Relaxed structures from a DFT study of a vacancy of As next to a vacancy of Ga in GaAs (F-43m)

They can include metastable forms, forms that only their symmetry keeps from distorting, and reference structures, such as a clean host or a free molecule. Many lattices were held, and may come from another functional. Learned potentials proposed many of the starting structures, and made any amorphous part.

A supercell with the defect (107 As and 107 Ga atoms, charge -2), relaxed in r2SCAN:
214
Lattice="0 0 -17.0037 17.0042 0 0 0 -17.0043 0" pbc="T T T"
Ga 5.632 -16.999 -17.001
Ga 11.392 -16.956 -16.997
Ga 8.502 -14.175 -17.001
Ga 0.033 -11.325 -16.971
Ga 5.662 -11.347 -16.994
Ga 2.842 -8.492 -16.999
Ga 0.012 -5.651 -16.992
Ga 11.348 -5.666 -16.996
Ga 2.764 -14.241 -16.895
Ga 14.29 -2.808 -16.886
As 1.253 -15.735 -15.751
As 12.967 -15.557 -15.755
As 15.757 -1.262 -15.764
As 7.081 -15.588 -15.588
As 4.247 -12.757 -15.587
As 9.947 -12.769 -15.598
As 15.638 -12.799 -15.624
As 1.437 -9.896 -15.567
As 7.091 -9.926 -15.587
As 12.766 -9.926 -15.591
As 4.258 -7.073 -15.583
As 9.921 -7.087 -15.588
As 15.591 -7.082 -15.584
As 1.416 -4.221 -15.588
As 7.089 -4.236 -15.588
As 12.758 -4.249 -15.589
As 4.214 -1.407 -15.592
As 9.951 -1.395 -15.596
Ga 2.749 -16.919 -14.255
Ga 11.464 -14.201 -14.285
Ga 16.932 -2.754 -14.253
Ga 14.266 -0.078 -14.277
Ga 8.516 -16.996 -14.179
Ga 0.109 -14.241 -14.24
Ga 5.658 -14.171 -14.167
Ga 8.519 -11.351 -14.177
Ga 14.198 -11.383 -14.218
Ga 2.844 -11.343 -14.16
Ga 0.005 -8.493 -14.162
Ga 5.672 -8.501 -14.171
Ga 11.345 -8.509 -14.175
Ga 8.502 -5.661 -14.175
Ga 14.175 -5.659 -14.165
Ga 2.821 -5.642 -14.183
Ga 5.646 -2.806 -14.19
Ga 11.356 -2.826 -14.169
As 4.236 -15.595 -12.768
As 9.979 -15.573 -12.811
As 15.604 -15.593 -12.803
As 1.417 -12.757 -12.757
As 7.092 -12.757 -12.755
As 12.778 -12.771 -12.777
As 9.925 -9.925 -12.756
As 15.594 -9.939 -12.771
As 7.087 -7.082 -12.754
As 12.757 -7.089 -12.754
As 4.25 -4.239 -12.754
As 9.921 -4.246 -12.758
As 15.6 -4.233 -12.77
As 1.412 -1.407 -12.79
As 7.086 -1.408 -12.76
As 12.776 -1.39 -12.784
As 4.257 -9.916 -12.747
As 1.421 -7.073 -12.746
Ga 0.003 -16.999 -11.372
Ga 8.53 -14.178 -11.363
Ga 14.206 -14.199 -11.369
Ga 11.351 -11.356 -11.357
Ga 2.814 -2.806 -11.358
Ga 14.175 -2.822 -11.362
Ga 11.352 -0.001 -11.362
Ga 5.656 -16.994 -11.348
Ga 2.837 -14.171 -11.346
Ga 0.01 -11.347 -11.342
Ga 5.671 -11.341 -11.333
Ga 2.833 -8.501 -11.332
Ga 8.505 -8.504 -11.341
Ga 14.178 -8.517 -11.349
Ga 5.662 -5.661 -11.342
Ga 11.338 -5.667 -11.342
Ga 16.999 -5.648 -11.341
Ga 8.499 -2.829 -11.344
As 1.416 -15.589 -9.923
As 7.082 -15.582 -9.922
As 12.76 -15.587 -9.93
As 4.249 -12.757 -9.912
As 9.926 -12.758 -9.923
As 15.589 -12.76 -9.924
As 1.417 -9.926 -9.913
As 7.086 -9.919 -9.918
As 12.756 -9.929 -9.926
As 4.25 -7.082 -9.917
As 9.92 -7.085 -9.922
As 15.591 -7.09 -9.924
As 1.416 -4.236 -9.915
As 7.083 -4.247 -9.921
As 12.756 -4.243 -9.93
As 4.244 -1.408 -9.918
As 9.921 -1.409 -9.929
As 15.591 -1.411 -9.928
Ga 2.825 -16.996 -8.488
Ga 0.003 -14.175 -8.503
Ga 5.641 -14.178 -8.474
Ga 11.348 -14.175 -8.508
Ga 2.827 -11.351 -8.486
Ga 8.5 -11.344 -8.504
Ga 14.177 -11.343 -8.504
Ga 0 -8.51 -8.496
Ga 5.664 -8.504 -8.499
Ga 11.338 -8.508 -8.51
Ga 2.829 -5.661 -8.502
Ga 8.498 -5.667 -8.506
Ga 14.168 -5.666 -8.515
Ga 0.001 -2.81 -8.493
Ga 5.66 -2.829 -8.505
Ga 11.334 -2.833 -8.512
Ga 8.495 -0.002 -8.51
Ga 14.177 0.001 -8.51
As 9.914 -15.584 -7.09
As 15.588 -15.589 -7.081
As 1.406 -12.769 -7.057
As 7.081 -12.758 -7.078
As 12.754 -12.755 -7.081
As 4.248 -9.924 -7.079
As 9.916 -9.921 -7.088
As 15.588 -9.931 -7.073
As 1.416 -7.087 -7.083
As 7.082 -7.085 -7.085
As 12.752 -7.083 -7.095
As 15.592 -4.254 -7.089
As 4.247 -4.246 -7.083
As 9.916 -4.248 -7.088
As 1.408 -1.395 -7.053
As 7.075 -1.409 -7.083
As 12.757 -1.419 -7.088
As 4.193 -15.573 -7.025
Ga 8.497 -14.175 -5.657
Ga 14.204 -14.147 -5.665
Ga 5.647 -11.356 -5.653
Ga 11.337 -11.332 -5.668
Ga 2.829 -8.508 -5.659
Ga 8.494 -8.508 -5.667
Ga 14.173 -8.493 -5.675
Ga 0.007 -5.666 -5.657
Ga 5.662 -5.667 -5.666
Ga 11.331 -5.671 -5.673
Ga 8.492 -2.833 -5.67
Ga 14.167 -2.849 -5.67
Ga 5.643 -0.001 -5.652
Ga 11.319 -0.014 -5.685
Ga 0.007 -16.956 -5.613
Ga 16.997 -11.36 -5.632
Ga 2.836 -2.826 -5.649
Ga 2.72 -14.201 -5.541
As 12.74 -15.562 -4.265
As 9.923 -12.755 -4.25
As 12.739 -9.891 -4.265
As 9.91 -7.083 -4.252
As 7.075 -15.587 -4.244
As 4.227 -12.771 -4.226
As 15.585 -12.773 -4.189
As 1.413 -9.926 -4.238
As 7.079 -9.929 -4.248
As 4.25 -7.089 -4.248
As 15.589 -7.085 -4.249
As 12.754 -4.263 -4.25
As 1.415 -4.249 -4.246
As 7.074 -4.243 -4.248
As 15.645 -1.47 -4.238
As 4.22 -1.39 -4.228
As 9.916 -1.419 -4.247
As 1.248 -15.556 -4.037
Ga 13.954 -0.25 -3.051
Ga 14.145 -11.312 -2.859
Ga 5.635 -14.199 -2.799
Ga 11.34 -14.147 -2.8
Ga 2.786 -11.383 -2.806
Ga 8.5 -11.344 -2.827
Ga -0.002 -8.503 -2.82
Ga 5.655 -8.517 -2.826
Ga 11.33 -8.493 -2.831
Ga 2.839 -5.659 -2.829
Ga 8.489 -5.666 -2.836
Ga 14.189 -5.662 -2.815
Ga 5.642 -2.823 -2.83
Ga 11.334 -2.849 -2.837
Ga 8.494 0.001 -2.827
Ga 0.118 -2.808 -2.714
Ga 2.726 -0.078 -2.738
Ga 16.634 -14.24 -2.435
As 4.201 -15.593 -1.4
As 9.923 -15.589 -1.416
As 1.38 -12.799 -1.367
As 7.08 -12.76 -1.416
As 12.815 -12.774 -1.419
As 4.233 -9.939 -1.411
As 9.931 -9.931 -1.417
As 15.591 -9.927 -1.414
As 1.42 -7.082 -1.414
As 7.081 -7.09 -1.413
As 12.755 -7.085 -1.416
As 9.916 -4.254 -1.412
As 4.234 -4.233 -1.405
As 15.595 -4.247 -1.409
As 12.767 -1.47 -1.359
As 7.076 -1.411 -1.413
As 1.239 -1.262 -1.247
Ga 14.57 -14.24 -0.37
Ga 2.751 -2.754 -0.073
Ga 11.372 -11.36 -0.008
Ga 8.508 -8.51 0
Ga 14.185 -8.503 -0.002
Ga 5.664 -5.648 -0.005
Ga 8.512 -2.81 0.001
